Relaxed structures: P63/mmc BN(0001) on P-3m1 SrMg2Bi2(0001)

4 cells of BN(0001) on 1 of SrMg2Bi2(0001), with [2-1-10] along [11-20]; the film is strained by −4.2% and −4.2% in the plane and −2.2% along its normal. The learned potential PET-MAD placed the film on the substrate, for up to three pairs of terminations. DFT then relaxed up to 6 Å on each side of the interface, with the rest of the substrate held and the rest of the film rigid, and the same atoms of each slab alone.

The interface (24 B, 6 Bi, 6 Mg, 24 N and 3 Sr atoms), relaxed in r2SCAN+rVV10:
63
Lattice="4.7958 0 0 -2.3979 4.1533 0 0 0 53.76" pbc="T T F"
Mg 2.395 1.388 6.598
Bi 0 2.771 7.17
Sr 0.004 0.002 9.299
Bi 2.398 1.384 11.329
Mg 0 2.769 12.289
Mg 2.398 1.384 14.279
Bi 0 2.769 15.24
Sr 0 0 17.254
Bi 2.398 1.384 19.268
Mg 0 2.769 20.228
Mg 2.398 1.384 22.218
Bi 0 2.769 23.179
Sr 4.794 0 25.188
Bi 2.394 1.385 27.291
Mg -0.004 2.769 27.987
N -0.008 2.771 30.728
B 2.389 0.006 30.949
B 1.194 2.077 30.95
B 3.586 2.077 30.949
B 4.787 0.002 31.033
N 1.19 0.694 31.057
N 3.589 0.695 31.057
N 2.39 2.772 31.058
N -0.005 0.011 34.274
N 2.393 0.011 34.266
B 1.194 0.703 34.267
B 3.592 0.703 34.267
N -1.204 2.087 34.265
N 1.194 2.087 34.266
B -0.005 2.78 34.271
B 2.393 2.78 34.267
B 2.383 0.018 37.523
B 4.781 0.018 37.523
N 1.184 0.711 37.523
N 3.582 0.711 37.523
B 1.184 2.095 37.523
B 3.582 2.095 37.523
N -0.015 2.787 37.523
N 2.383 2.787 37.523
N 2.383 0.018 40.689
N 4.781 0.018 40.689
B 1.184 0.711 40.689
B 3.582 0.711 40.689
N 1.184 2.095 40.689
N 3.582 2.095 40.689
B -0.015 2.787 40.689
B 2.383 2.787 40.689
B 2.369 0.01 43.926
B 4.767 0.01 43.926
N 1.17 0.702 43.926
N 3.568 0.702 43.926
B 1.17 2.086 43.926
B 3.568 2.086 43.926
N -0.029 2.779 43.926
N 2.369 2.779 43.926
N -0.012 0.025 47.185
N 2.386 0.025 47.185
B 1.187 0.717 47.192
B 3.585 0.717 47.192
N -1.211 2.102 47.185
N 1.187 2.102 47.185
B -0.012 2.794 47.192
B 2.386 2.794 47.192

The strained slab of P63/mmc BN(0001) alone (24 B and 24 N atoms), relaxed in r2SCAN+rVV10:
48
Lattice="4.7958 0 0 -2.3979 4.1533 0 0 0 30.24" pbc="T T F"
B 2.375 0.02 7.028
B 4.773 0.02 7.028
N 1.176 0.712 7.024
N 3.574 0.712 7.024
B 1.176 2.097 7.028
B 3.574 2.096 7.028
N -0.023 2.789 7.025
N 2.375 2.789 7.024
N 2.376 0.007 10.294
N 4.774 0.007 10.294
B 1.177 0.699 10.295
B 3.575 0.699 10.295
N 1.177 2.084 10.294
N 3.575 2.084 10.294
B -0.022 2.776 10.295
B 2.376 2.776 10.295
B 2.344 0.041 13.537
B 4.742 0.041 13.537
N 1.145 0.733 13.537
N 3.543 0.733 13.537
B 1.145 2.118 13.537
B 3.543 2.118 13.537
N -0.054 2.81 13.537
N 2.344 2.81 13.537
N 2.344 0.041 16.702
N 4.742 0.041 16.702
B 1.145 0.733 16.702
B 3.543 0.733 16.702
N 1.145 2.118 16.702
N 3.543 2.118 16.702
B -0.054 2.81 16.702
B 2.344 2.81 16.702
B 2.33 0.032 19.939
B 4.728 0.032 19.939
N 1.131 0.724 19.939
N 3.529 0.724 19.939
B 1.131 2.109 19.939
B 3.529 2.109 19.939
N -0.068 2.801 19.939
N 2.33 2.801 19.939
N 2.347 0.048 23.198
N 4.745 0.048 23.198
B 1.147 0.74 23.205
B 3.545 0.74 23.205
N 1.148 2.124 23.198
N 3.546 2.124 23.198
B -0.051 2.816 23.205
B 2.346 2.816 23.205
